Relaxed point defects in Sr3MgIrO6 (R-3c)

Each is one defect in a periodic cell, named by the atoms that it adds and removes. Nearby atoms may have rearranged, and its site needn't be the most stable one. Unless it was free, the lattice is the bulk crystal's, which may come from another functional.

One interstitial H atom (HIr4Mg4O24Sr12, net moment 3 μB), relaxed in r2SCAN with the lattice free:
45
Lattice="-4.7335 -2.822 7.368 4.8657 -2.7571 7.4781 0.1226 5.5928 7.4286" pbc="T T T"
Mg 0.044 -0.016 2.745
O -0.603 1.422 4.183
O -0.874 -1.271 4.253
O 1.614 -0.179 4.279
Ir 0.049 0.004 5.54
Sr -1.649 -2.34 6.637
O -1.506 0.196 6.804
O 0.994 1.275 6.809
O 0.71 -1.412 6.888
Sr 1.849 -3.03 8.344
Sr -3.429 -0.006 8.31
Sr 1.893 3.06 8.329
Mg 0.123 0.026 8.353
O -0.457 4.138 8.636
O -3.151 -2.625 8.699
O 3.965 -1.522 8.675
O -1.451 -0.188 9.784
O 0.756 1.461 9.825
O 1.033 -1.227 9.852
Sr -1.597 2.549 10.139
Sr -1.165 -2.794 10.185
Sr 3.118 0.292 10.204
Ir 0.08 0.024 11.123
Sr -3.036 -0.448 11.88
Sr 1.852 -2.482 12.041
Sr 1.477 2.834 12.077
O -0.567 -1.405 12.426
O 1.629 0.225 12.468
O -0.837 1.355 12.51
H -1.777 1.289 12.786
O -3.549 1.513 13.455
O 3.485 2.622 13.519
O 0.78 -4.123 13.571
Sr -1.613 -3.07 13.882
Mg 0.183 -0.071 13.946
Sr 3.656 0.031 13.903
Ir -4.554 2.755 14.752
O -0.731 -1.291 15.389
O -0.425 1.425 15.408
O 1.762 -0.174 15.451
Ir 0.201 0.012 16.696
O -1.355 0.198 17.923
O 0.835 -1.407 17.968
O 1.139 1.301 18.006
Mg 0.267 0.035 19.463
